Relaxed structures from a DFT study of interstitial H in amorphous In-Ga-Zn oxide (In:Ga:Zn = 1:2:1)

They can include metastable forms and reference structures, such as a clean host or a free molecule. Learned potentials proposed many of the starting structures, and made any amorphous part.

A periodic cell (Ga36HIn18O99Zn18, charge +1), relaxed in r2SCAN:
172
Lattice="12.8074 0 0 0 12.8074 0 0 0 12.8074" pbc="T T T"
O 10.032 0.126 0.114
Ga 6.876 2.03 0.07
Ga 12.57 8.332 0.141
O 4.178 8.498 0.186
Ga 1.608 5.487 0.34
O 8.587 2.668 0.355
Zn 5.969 9.506 0.434
O 11.455 9.828 0.487
Ga 8.278 12.23 0.479
O 5.608 11.449 0.602
O 6.989 6.599 0.727
O 8.496 10.38 0.738
O 0.368 12.553 0.719
O 2.617 1.871 0.752
In 4.745 6.409 0.805
Ga 11.273 5.449 0.882
O 11.39 7.283 1.236
O 5.586 1.734 1.283
Zn 11.824 1.18 1.361
O 1.123 9.17 1.35
O 0.169 5.022 1.516
Ga 1.982 0.362 1.568
In 4.07 3.147 1.602
O 2.744 6.298 1.63
O 9.746 5.005 1.843
Ga 9.23 3.219 1.978
O 5.293 4.775 2.035
Zn 8.255 6.265 2.036
In 12.485 10.766 1.984
O 7.823 0.08 2.119
O 6.52 8.992 2.234
Ga 8.223 9.573 2.411
In 5.669 12.628 2.391
O 10.73 2.355 2.561
O 3.447 12.599 2.564
In 2.396 8.017 2.708
O 0.707 1.222 2.836
O 11.233 12.364 2.761
Ga 10.951 7.807 2.941
O 9.085 7.92 2.923
O 7.941 2.998 3.243
O 3.332 9.747 3.317
Zn 9.373 12.57 3.277
Zn 0.427 5.561 3.365
O 3.167 2.894 3.48
O 11.566 9.429 3.48
O 4.56 7.156 3.602
O 0.952 11.476 3.598
Ga 5.581 5.543 3.655
O 7.416 5.819 3.85
O 8.984 10.605 3.789
Ga 2.772 11.419 3.837
Ga 1.413 2.547 3.901
In 5.25 9.156 3.962
O 6.209 11.089 3.976
O 11.68 6.597 4.141
Ga 12.487 12.766 4.089
Ga 11.337 2.953 4.187
O 0.153 3.832 4.17
O 5.772 1.007 4.322
O 1.65 6.787 4.38
Ga 7.467 1.728 4.5
Zn 8.263 4.297 4.71
Zn 8.199 7.322 4.802
O 8.86 0.617 4.983
O 10.17 4.134 5.035
Zn 3.398 6.214 5.048
Ga 10.683 10.069 4.978
O 11.812 1.396 5.071
O 4.708 4.772 5.071
In 3.963 1.864 5.154
O 6.974 8.702 5.24
Ga 7.731 10.455 5.226
O 3.61 12.34 5.253
O 1.834 1.786 5.53
Zn 5.482 12.078 5.494
Ga 10.855 5.73 5.593
O 11.649 11.563 5.577
O 7.185 3.078 5.826
O 1.459 9.359 5.902
O 9.578 6.95 6.083
In 0.416 7.505 6.094
O 4.531 9.492 6.064
O 9.265 9.863 6.195
O 11.636 8.935 6.359
In 10.474 0.571 6.515
O 6.91 11.448 6.569
O 12.28 5.678 6.72
Ga 0.124 10.488 6.72
O 3.887 7.057 6.768
O 1.267 11.961 6.775
Ga 0.942 0.962 6.922
In 5.653 4.34 6.933
O 6.819 6.116 6.917
Ga 2.964 8.783 6.884
O 4.496 2.55 7.008
In 5.941 8.053 7.043
Zn 3.143 11.65 6.985
Ga 9.819 8.43 7.248
Zn 7.773 2.458 7.539
O 9.686 2.289 7.627
O 12.14 0.975 7.769
O 1.83 4.745 7.94
O 1.669 7.577 7.92
Ga 7.692 12.116 8.032
O 9.491 12.255 8.009
Zn 3.025 3.247 8.123
Ga 3.014 6.194 8.235
O 7.991 8.019 8.218
O 3.028 10.093 8.248
O 4.609 12.227 8.234
O 1.93 1.618 8.331
Ga 0.075 4.934 8.341
Ga 7.97 6.018 8.406
O 4.449 4.965 8.548
O 7.28 4.054 8.551
O 0.052 10.136 8.631
O 9.779 5.623 8.673
O 7.321 0.974 8.805
Zn 10.19 3.744 8.774
O 5.284 8.772 8.88
O 10.342 8.668 9.007
Ga 4.814 10.562 9.03
Zn 9.438 1.068 9.191
In 3.388 0.708 9.445
O 12.074 3.533 9.445
O 7.099 10.959 9.442
Zn 12.6 1.453 9.538
O 12.486 6.207 9.549
Ga 1.686 10.39 9.489
In 8.257 9.16 9.982
Ga 11.546 9.838 9.959
O 3.496 2.881 10.127
O 3.111 6.62 10.098
O 2.071 12.033 10.099
In 10.616 6.788 10.309
In 1.138 7.399 10.311
H 7.062 11.443 10.284
Zn 6.294 1.144 10.405
O 9.194 2.967 10.449
Ga 7.638 3.949 10.386
O 7.699 5.803 10.38
O 10.738 0.846 10.539
In 4.352 4.74 10.662
In 4.499 8.233 10.825
O 2.073 9.202 10.846
O 4.568 10.459 10.845
O 9.876 10.56 10.8
O 4.635 0.531 11.099
O 0.82 1.297 11.148
O 12.017 8.397 11.065
O 12.409 11.316 11.054
O 6.33 3.041 11.326
Ga 12.073 3.92 11.341
O 6.673 8.716 11.439
O 9.127 7.802 11.503
Ga 10.799 12.052 11.481
O 5.336 6.33 11.553
In 2.208 2.706 11.748
O 0.991 4.369 11.697
Ga 1.076 12.328 11.696
Ga 7.288 6.96 11.786
O 7.475 0.466 11.945
Ga 9.886 1.95 11.937
O 10.993 5.333 11.865
Ga 4.377 11.82 12.091
O 1.014 7.059 12.383
Zn 9.802 9.325 12.526
O 11.439 2.684 12.605
O 3.411 4.44 12.683
Zn 2.52 9.619 12.776
O 2.622 11.658 12.754

A periodic cell (Ga36HIn18O99Zn18, charge +1), relaxed in HSE06:
172
Lattice="12.8074 0 0 0 12.8074 0 0 0 12.8074" pbc="T T T"
O 10.041 0.122 0.096
Ga 6.89 2.008 0.076
Ga 12.573 8.335 0.146
O 4.181 8.481 0.159
O 8.601 2.64 0.364
Ga 1.604 5.496 0.354
Zn 5.949 9.496 0.445
O 11.473 9.832 0.49
Ga 8.301 12.223 0.483
O 5.584 11.438 0.605
O 6.971 6.589 0.72
O 8.511 10.377 0.746
O 0.385 12.557 0.725
O 2.632 1.876 0.753
In 4.731 6.391 0.784
Ga 11.269 5.47 0.882
O 11.382 7.299 1.237
O 5.597 1.736 1.29
Zn 11.83 1.177 1.367
O 1.127 9.165 1.356
O 0.161 5.049 1.521
Ga 1.986 0.375 1.574
In 4.083 3.141 1.607
O 2.745 6.33 1.624
O 9.734 5.009 1.814
Ga 9.242 3.222 1.972
O 5.267 4.787 2.043
Zn 8.241 6.269 2.036
In 12.488 10.767 1.987
O 7.823 0.06 2.116
O 6.52 8.995 2.242
Ga 8.217 9.581 2.414
In 5.673 12.622 2.379
O 10.751 2.381 2.551
O 3.448 12.586 2.551
In 2.391 8.024 2.716
O 0.717 1.222 2.842
O 11.235 12.363 2.759
Ga 10.943 7.818 2.94
O 9.081 7.926 2.92
O 7.961 2.994 3.241
O 3.329 9.739 3.33
Zn 9.367 12.562 3.295
Zn 0.419 5.564 3.38
O 3.18 2.871 3.48
O 11.546 9.44 3.478
O 4.561 7.168 3.615
O 0.954 11.481 3.591
Ga 5.578 5.558 3.655
O 8.969 10.603 3.799
Ga 2.775 11.418 3.826
Ga 1.426 2.539 3.909
O 7.412 5.82 3.854
In 5.247 9.158 3.967
O 6.2 11.081 3.966
O 11.667 6.603 4.132
Ga 12.484 12.762 4.087
Ga 11.35 2.958 4.182
O 0.17 3.825 4.167
O 5.777 1.009 4.318
O 1.643 6.808 4.381
Ga 7.468 1.737 4.501
Zn 8.272 4.293 4.703
Zn 8.2 7.333 4.792
O 8.87 0.642 4.984
O 10.186 4.145 5.021
Zn 3.401 6.234 5.05
Ga 10.69 10.068 4.993
O 11.808 1.394 5.057
O 4.714 4.795 5.074
In 3.969 1.856 5.154
Ga 7.727 10.441 5.231
O 3.614 12.332 5.244
O 6.963 8.699 5.251
O 1.845 1.776 5.53
Zn 5.494 12.086 5.474
Ga 10.856 5.741 5.587
O 11.655 11.563 5.579
O 7.189 3.085 5.824
O 1.454 9.362 5.915
O 9.571 6.945 6.083
In 0.416 7.516 6.101
O 4.528 9.477 6.071
O 9.265 9.843 6.19
O 11.638 8.932 6.356
In 10.484 0.604 6.516
O 6.924 11.462 6.554
O 12.275 5.697 6.721
Ga 0.123 10.494 6.722
O 3.879 7.059 6.778
O 1.264 11.964 6.791
Ga 0.962 0.964 6.933
In 5.646 4.351 6.929
Ga 2.958 8.778 6.887
O 4.502 2.57 6.982
O 6.795 6.122 6.959
In 5.929 8.049 7.047
Zn 3.14 11.64 6.974
Ga 9.811 8.418 7.252
Zn 7.768 2.464 7.543
O 9.682 2.302 7.631
O 12.155 1.018 7.756
O 1.821 4.741 7.947
O 1.66 7.569 7.905
Ga 7.71 12.104 8.023
O 9.502 12.273 7.981
Zn 3.04 3.249 8.134
Ga 2.998 6.191 8.227
O 7.993 8.015 8.232
O 3.011 10.082 8.249
O 4.59 12.212 8.238
O 1.972 1.609 8.323
Ga 0.073 4.952 8.341
Ga 7.959 6.02 8.431
O 4.425 4.95 8.546
O 7.273 4.053 8.558
O 0.036 10.146 8.629
O 9.767 5.63 8.699
O 7.325 0.956 8.797
Zn 10.182 3.75 8.793
O 5.279 8.775 8.874
O 10.342 8.664 9.005
Ga 4.778 10.551 9.027
Zn 9.428 1.07 9.181
O 7.142 10.945 9.436
In 3.381 0.691 9.459
Zn 12.581 1.466 9.546
O 12.073 3.557 9.452
Ga 1.668 10.39 9.484
O 12.491 6.221 9.552
In 8.263 9.146 9.985
Ga 11.544 9.831 9.96
O 3.107 6.636 10.085
O 2.068 12.024 10.097
O 3.491 2.888 10.157
In 10.621 6.794 10.311
In 1.138 7.397 10.325
H 7.094 11.432 10.269
Zn 6.311 1.131 10.413
Ga 7.627 3.938 10.389
O 7.683 5.788 10.394
O 10.731 0.845 10.526
O 9.188 2.964 10.454
In 4.297 4.763 10.656
In 4.532 8.222 10.819
O 2.031 9.205 10.841
O 4.564 10.439 10.84
O 9.887 10.557 10.795
O 4.643 0.503 11.076
O 0.843 1.29 11.135
O 12.006 8.396 11.071
O 12.412 11.322 11.052
O 6.355 3.003 11.335
Ga 12.078 3.937 11.344
O 6.679 8.698 11.429
O 5.32 6.313 11.543
O 9.127 7.802 11.495
Ga 10.803 12.054 11.463
O 0.994 4.364 11.719
Ga 1.081 12.323 11.697
In 2.2 2.707 11.762
Ga 7.291 6.952 11.788
Ga 9.895 1.951 11.931
O 11.004 5.347 11.866
O 7.474 0.439 11.961
Ga 4.373 11.806 12.082
O 1.006 7.058 12.384
Zn 9.817 9.331 12.521
O 11.449 2.68 12.58
O 3.402 4.453 12.699
O 2.621 11.646 12.735
Zn 2.52 9.607 12.76

A periodic cell (Ga36HIn18O99Zn18, charge +1), relaxed in r2SCAN:
172
Lattice="12.8074 0 0 0 12.8074 0 0 0 12.8074" pbc="T T T"
Zn 2.498 9.65 0.027
O 10.083 0.151 0.151
Ga 12.562 8.327 0.167
O 8.553 2.709 0.344
Ga 1.597 5.48 0.343
O 4.152 8.514 0.261
Zn 5.969 9.508 0.43
O 11.456 9.822 0.515
Ga 8.332 12.272 0.53
O 5.638 11.458 0.64
O 2.622 1.85 0.744
O 6.965 6.609 0.701
O 8.507 10.411 0.735
O 0.366 12.544 0.722
In 4.732 6.391 0.813
Ga 11.256 5.444 0.887
O 5.577 1.744 1.242
Zn 11.794 1.167 1.348
O 11.4 7.272 1.271
O 1.113 9.162 1.381
O 0.154 5.007 1.515
Ga 1.977 0.357 1.586
In 4.051 3.136 1.621
O 2.734 6.283 1.629
O 9.728 5.018 1.852
Ga 9.194 3.229 1.97
O 5.28 4.767 2.05
Zn 8.237 6.282 2.011
In 12.494 10.763 2.009
O 7.85 0.103 2.161
O 6.544 8.986 2.222
Ga 8.24 9.589 2.397
In 5.69 12.67 2.39
O 10.697 2.356 2.542
O 3.462 12.643 2.6
In 2.415 8.006 2.714
O 0.69 1.243 2.816
O 11.243 12.352 2.783
O 9.091 7.926 2.921
Ga 10.956 7.809 2.967
O 7.916 3.012 3.247
O 3.337 9.765 3.283
Zn 9.396 12.588 3.317
Zn 0.427 5.538 3.356
O 3.149 2.902 3.511
O 11.581 9.425 3.511
O 4.546 7.159 3.61
O 0.99 11.513 3.587
Ga 5.573 5.544 3.664
O 7.404 5.844 3.839
O 9.001 10.61 3.779
Ga 1.395 2.533 3.925
In 5.246 9.168 3.926
Ga 2.807 11.434 3.86
O 6.213 11.095 3.955
Ga 12.515 12.788 4.081
Ga 11.312 2.961 4.161
O 0.139 3.824 4.183
O 11.688 6.61 4.199
O 5.78 1.037 4.317
O 1.665 6.747 4.357
Ga 7.485 1.743 4.518
Zn 8.221 4.316 4.706
Zn 8.204 7.348 4.774
O 8.867 0.626 5.015
O 11.787 1.405 5.032
O 10.132 4.133 5.004
Ga 10.711 10.086 5.01
O 4.724 4.766 5.089
Zn 3.394 6.177 5.064
In 3.945 1.838 5.172
O 6.954 8.71 5.222
Ga 7.73 10.455 5.186
O 3.656 12.303 5.303
O 1.818 1.66 5.503
Zn 5.549 12.149 5.462
Ga 10.797 5.704 5.623
O 11.729 11.558 5.598
O 7.196 3.082 5.849
O 1.381 9.312 5.783
In 0.314 7.454 5.986
O 4.446 9.445 6.029
O 9.539 6.957 6.099
O 9.252 9.873 6.185
O 11.601 8.929 6.388
In 10.542 0.589 6.513
O 6.943 11.456 6.531
O 12.23 5.617 6.723
Ga 0.168 10.454 6.742
O 3.932 7.008 6.8
Ga 2.84 8.652 6.753
O 6.79 6.12 6.941
O 1.427 11.824 6.91
Ga 1.07 0.819 6.975
O 4.49 2.541 7.015
In 5.646 4.327 6.972
In 5.926 8.057 7.003
Zn 3.348 11.377 6.992
Ga 9.808 8.451 7.252
O 9.734 2.289 7.634
Zn 7.806 2.445 7.552
O 1.604 7.439 7.721
O 12.232 0.924 7.753
O 1.819 4.686 7.997
Ga 7.856 12 7.976
O 9.644 12.194 7.986
Zn 3.045 3.219 8.193
Ga 2.991 6.146 8.244
O 7.9 8.073 8.243
O 2.977 9.834 8.227
Ga 0.064 4.945 8.345
O 4.647 12.126 8.302
O 2.007 1.563 8.356
Ga 7.943 6.064 8.419
O 7.277 4.04 8.547
O 4.43 4.913 8.626
H 4.144 9.19 8.562
O 7.447 0.885 8.732
O 9.748 5.651 8.683
O 0.086 10.083 8.659
Zn 10.167 3.768 8.786
O 5.128 8.913 8.843
O 10.301 8.699 9.018
Zn 9.498 1.03 9.158
Ga 5.339 10.779 9.335
O 7.183 11.022 9.44
In 3.48 0.676 9.471
Zn 12.622 1.474 9.517
O 12.057 3.542 9.45
O 12.461 6.234 9.54
Ga 1.745 10.385 9.486
O 3.068 6.752 10.023
In 8.266 9.259 10.009
Ga 11.557 9.855 9.966
O 2.134 12.016 10.133
O 3.518 2.79 10.189
In 10.585 6.816 10.315
In 1.099 7.418 10.336
Zn 6.596 0.447 10.361
Ga 7.627 3.971 10.382
O 7.647 5.839 10.353
O 9.173 2.995 10.45
O 10.729 0.871 10.557
In 4.522 4.578 10.738
O 9.912 10.589 10.822
In 4.379 8.239 10.907
O 2.056 9.222 10.905
O 4.557 10.435 10.937
O 4.832 0.409 11.049
O 0.802 1.291 11.146
O 11.993 8.404 11.084
O 12.424 11.33 11.054
Ga 12.047 3.941 11.336
O 6.276 3.312 11.434
O 6.604 8.725 11.388
O 9.088 7.843 11.504
Ga 10.828 12.083 11.499
O 5.26 6.352 11.552
O 0.971 4.386 11.69
Ga 1.086 12.331 11.696
In 2.167 2.715 11.76
Ga 7.238 6.989 11.755
Ga 9.854 1.982 11.939
O 10.977 5.364 11.866
O 7.576 0.548 12.001
Ga 4.383 11.829 12.165
O 1.001 7.059 12.4
Zn 9.812 9.345 12.527
O 11.414 2.716 12.602
O 3.4 4.416 12.693
Ga 6.815 2.119 12.794
O 2.633 11.688 12.8

A periodic cell (Ga36HIn18O99Zn18, charge +1), relaxed in HSE06:
172
Lattice="12.8074 0 0 0 12.8074 0 0 0 12.8074" pbc="T T T"
Zn 2.49 9.641 0.015
O 10.089 0.152 0.136
Ga 12.557 8.337 0.178
O 4.148 8.488 0.234
O 8.566 2.684 0.348
Ga 1.575 5.49 0.358
Zn 5.94 9.489 0.448
O 11.468 9.832 0.523
Ga 8.351 12.268 0.534
O 5.61 11.44 0.641
O 6.947 6.596 0.687
O 8.521 10.411 0.745
O 0.379 12.543 0.729
O 2.628 1.853 0.755
In 4.719 6.346 0.773
Ga 11.242 5.467 0.885
O 5.587 1.74 1.245
O 11.383 7.289 1.275
Zn 11.798 1.156 1.359
O 1.116 9.151 1.391
O 0.134 5.035 1.523
Ga 1.981 0.358 1.588
In 4.066 3.123 1.629
O 2.738 6.289 1.605
O 9.709 5.021 1.821
Ga 9.205 3.23 1.965
Zn 8.214 6.286 2.013
In 12.497 10.762 2.015
O 5.258 4.773 2.061
O 7.844 0.082 2.159
O 6.544 8.982 2.232
Ga 8.233 9.595 2.401
In 5.689 12.658 2.378
O 10.716 2.378 2.534
O 3.462 12.618 2.586
In 2.428 7.998 2.706
O 0.702 1.234 2.828
O 11.243 12.35 2.784
O 9.084 7.929 2.923
Ga 10.945 7.819 2.97
O 7.934 3.002 3.244
O 3.336 9.75 3.288
Zn 9.387 12.579 3.333
Zn 0.418 5.537 3.373
O 3.165 2.873 3.514
O 11.56 9.436 3.511
O 4.537 7.167 3.622
O 0.988 11.51 3.583
Ga 5.562 5.557 3.666
O 7.395 5.843 3.843
O 8.985 10.607 3.788
Ga 1.41 2.519 3.933
In 5.241 9.165 3.93
O 6.204 11.082 3.946
Ga 2.806 11.423 3.851
Ga 12.513 12.782 4.079
Ga 11.325 2.962 4.158
O 0.157 3.812 4.176
O 11.684 6.623 4.2
O 5.781 1.034 4.314
O 1.664 6.765 4.343
Ga 7.481 1.748 4.519
Zn 8.227 4.308 4.698
Zn 8.202 7.352 4.771
O 8.876 0.65 5.014
O 11.787 1.402 5.024
O 10.148 4.147 4.985
Ga 10.715 10.087 5.023
O 4.729 4.79 5.099
Zn 3.397 6.202 5.079
In 3.952 1.83 5.179
O 6.943 8.705 5.232
Ga 7.725 10.442 5.192
O 3.652 12.29 5.295
Zn 5.548 12.142 5.443
O 1.831 1.659 5.511
Ga 10.801 5.713 5.622
O 11.731 11.558 5.601
O 7.193 3.085 5.846
O 1.379 9.326 5.793
In 0.314 7.47 5.968
O 4.439 9.428 6.029
O 9.536 6.951 6.102
O 9.252 9.856 6.179
O 11.601 8.925 6.383
In 10.549 0.615 6.514
O 6.954 11.47 6.516
O 12.23 5.633 6.721
Ga 0.169 10.462 6.744
O 3.943 7.006 6.821
Ga 2.833 8.651 6.762
O 1.418 11.835 6.924
Ga 1.077 0.828 6.983
O 4.487 2.569 6.997
In 5.636 4.341 6.98
O 6.776 6.123 6.977
In 5.916 8.049 7.002
Zn 3.333 11.37 6.991
Ga 9.81 8.444 7.253
O 9.734 2.304 7.636
Zn 7.806 2.455 7.553
O 12.237 0.959 7.746
O 1.605 7.418 7.663
O 1.824 4.695 8.028
Ga 7.854 12.003 7.969
O 9.638 12.213 7.959
Zn 3.051 3.223 8.21
O 2.969 9.824 8.236
Ga 0.074 4.982 8.345
Ga 2.995 6.154 8.255
O 7.902 8.071 8.253
O 4.633 12.12 8.3
O 2.028 1.561 8.354
Ga 7.941 6.073 8.437
O 7.271 4.039 8.555
H 4.16 9.173 8.559
O 7.451 0.88 8.732
O 4.421 4.903 8.656
O 9.743 5.658 8.707
O 0.073 10.095 8.656
Zn 10.178 3.774 8.801
O 5.136 8.917 8.826
O 10.299 8.703 9.015
Zn 9.498 1.032 9.144
Ga 5.33 10.777 9.327
O 7.178 11.01 9.422
In 3.472 0.659 9.477
Zn 12.627 1.496 9.52
O 12.07 3.577 9.459
O 12.473 6.27 9.539
Ga 1.733 10.389 9.481
O 3.057 6.843 9.991
In 8.264 9.253 10.003
Ga 11.555 9.854 9.968
O 2.125 12.016 10.128
O 3.524 2.761 10.211
In 10.591 6.829 10.315
Zn 6.609 0.428 10.366
Ga 7.64 3.967 10.379
O 7.642 5.828 10.362
In 1.096 7.436 10.365
O 10.724 0.875 10.547
O 9.182 2.999 10.455
In 4.562 4.518 10.751
O 9.91 10.593 10.813
In 4.412 8.225 10.9
O 1.979 9.254 10.921
O 4.547 10.41 10.921
O 4.837 0.367 11.025
O 0.822 1.293 11.145
O 11.969 8.41 11.096
O 12.417 11.341 11.05
Ga 12.063 3.959 11.343
O 6.301 3.289 11.432
O 6.601 8.708 11.376
O 5.246 6.323 11.528
O 9.084 7.85 11.49
Ga 10.824 12.089 11.481
O 0.987 4.378 11.722
Ga 1.086 12.329 11.696
In 2.177 2.711 11.776
Ga 7.243 6.985 11.752
Ga 9.872 1.989 11.934
O 10.997 5.381 11.863
O 7.566 0.527 12.015
Ga 4.376 11.804 12.152
O 0.979 7.059 12.407
Zn 9.823 9.358 12.517
O 11.426 2.722 12.583
O 3.437 4.392 12.694
Ga 6.831 2.1 12.801
O 2.63 11.683 12.783

A periodic cell (Ga36HIn18O99Zn18, charge +1), relaxed in r2SCAN:
172
Lattice="12.8074 0 0 0 12.8074 0 0 0 12.8074" pbc="T T T"
Ga 12.458 8.358 0.143
O 10.146 0.15 0.184
O 8.543 2.589 0.331
Zn 6.486 9.755 0.289
Ga 1.411 5.582 0.372
O 3.872 8.486 0.401
O 11.394 9.883 0.492
O 5.514 11.383 0.621
Ga 8.418 12.314 0.553
In 4.724 6.133 0.748
O 6.938 6.492 0.677
O 8.456 10.401 0.723
O 0.343 12.568 0.731
O 2.599 1.855 0.764
Ga 11.14 5.462 0.87
H 4.452 9.082 0.904
O 5.616 1.648 1.189
O 11.26 7.31 1.211
Zn 11.771 1.146 1.37
O 1.031 9.147 1.389
O 0.032 5.092 1.541
Ga 1.956 0.358 1.595
In 4.12 3.03 1.626
O 2.71 6.172 1.564
O 9.639 4.974 1.818
Ga 9.154 3.172 1.954
Zn 8.165 6.249 2.05
In 12.453 10.765 2.013
O 5.304 4.673 2.125
O 6.524 8.991 2.127
O 7.849 0.052 2.177
Ga 8.23 9.543 2.437
In 5.679 12.609 2.369
O 10.688 2.349 2.542
In 2.436 7.96 2.617
O 3.446 12.59 2.56
O 11.233 12.354 2.808
O 0.708 1.216 2.867
O 9.043 7.885 2.941
Ga 10.91 7.796 2.95
O 3.339 9.72 3.239
O 7.915 2.971 3.267
Zn 0.395 5.561 3.392
Zn 9.39 12.573 3.351
O 3.189 2.852 3.503
O 11.538 9.415 3.485
O 4.524 7.129 3.572
O 0.964 11.469 3.593
Ga 5.546 5.512 3.707
O 8.988 10.596 3.77
Ga 2.785 11.384 3.821
Ga 1.428 2.539 3.926
O 7.382 5.793 3.875
In 5.247 9.126 3.912
O 6.191 11.052 3.92
Ga 12.512 12.768 4.11
Ga 11.325 2.947 4.157
O 0.151 3.817 4.15
O 11.659 6.602 4.151
O 5.764 0.988 4.314
O 1.65 6.794 4.34
Ga 7.456 1.707 4.534
Zn 8.252 4.265 4.725
Zn 8.176 7.264 4.854
O 8.868 0.625 5.025
O 10.168 4.13 5.022
Ga 10.715 10.064 5.007
O 11.804 1.403 5.06
O 4.67 4.787 5.136
Zn 3.371 6.238 5.088
In 3.972 1.838 5.193
O 6.96 8.679 5.193
Ga 7.733 10.421 5.184
O 3.608 12.301 5.251
Zn 5.481 12.042 5.454
O 1.845 1.781 5.557
Ga 10.851 5.717 5.605
O 11.693 11.56 5.59
O 7.174 3.053 5.859
O 1.471 9.376 5.896
O 4.52 9.462 6.03
O 9.582 6.939 6.103
In 0.417 7.52 6.06
O 9.262 9.844 6.167
O 11.645 8.939 6.372
In 10.509 0.594 6.528
O 6.95 11.46 6.48
O 12.298 5.676 6.704
Ga 0.152 10.495 6.736
O 3.888 7.051 6.811
O 1.314 11.95 6.834
O 6.817 6.12 6.9
Ga 2.954 8.783 6.91
Ga 0.995 0.946 6.965
O 4.484 2.55 7.048
In 5.649 4.335 6.978
In 5.925 8.053 7.023
Zn 3.198 11.607 7.005
Ga 9.808 8.436 7.253
O 9.687 2.276 7.65
Zn 7.75 2.4 7.582
O 12.177 1.013 7.779
O 1.639 7.572 7.883
O 1.844 4.763 7.992
Ga 7.8 11.992 7.966
O 9.603 12.168 7.98
Zn 3.008 3.253 8.165
O 8.001 8.044 8.191
O 4.652 12.212 8.226
Ga 0.083 4.986 8.345
Ga 3.024 6.208 8.3
O 3.082 10.07 8.282
O 1.964 1.6 8.381
Ga 7.965 6.051 8.388
O 7.283 4.046 8.533
O 4.468 4.977 8.631
O 0.083 10.165 8.644
O 9.764 5.63 8.678
O 7.43 0.857 8.776
Zn 10.201 3.743 8.773
O 5.351 8.751 8.888
O 10.327 8.73 8.997
Ga 5.017 10.575 9.057
Zn 9.46 0.994 9.171
In 3.539 0.741 9.449
O 7.015 11.012 9.383
Zn 12.695 1.53 9.519
O 12.106 3.58 9.458
O 12.455 6.253 9.549
Ga 1.733 10.491 9.477
In 8.164 9.278 9.93
Ga 11.533 9.9 9.934
O 3.533 2.812 10.141
O 3.047 6.757 10.097
O 2.125 12.124 10.129
Zn 6.587 0.04 10.347
O 7.615 5.855 10.326
In 10.568 6.847 10.282
In 1.081 7.493 10.274
Ga 7.667 3.984 10.36
O 9.227 3.06 10.454
O 10.703 0.892 10.568
In 4.622 4.561 10.698
In 4.428 8.254 10.783
O 4.505 10.395 10.845
O 9.871 10.627 10.794
O 1.977 9.29 10.862
O 12.421 11.373 11.036
O 4.838 0.396 11.067
O 11.941 8.451 11.065
O 0.793 1.389 11.193
Ga 12.095 3.984 11.342
O 6.329 3.314 11.41
O 9.047 7.863 11.447
O 5.255 6.424 11.532
O 6.622 8.755 11.452
Ga 10.817 12.096 11.49
Ga 1.06 12.413 11.689
In 2.257 2.752 11.774
O 1.032 4.416 11.765
O 10.997 5.401 11.838
Ga 7.233 6.984 11.76
Ga 9.9 2.038 11.917
O 7.575 0.418 11.969
Ga 4.315 11.77 12.088
O 0.946 7.148 12.374
Zn 9.786 9.358 12.455
O 11.428 2.784 12.611
O 3.685 4.289 12.646
Ga 6.801 2.011 12.676
Zn 2.265 9.707 12.746
O 2.574 11.687 12.762
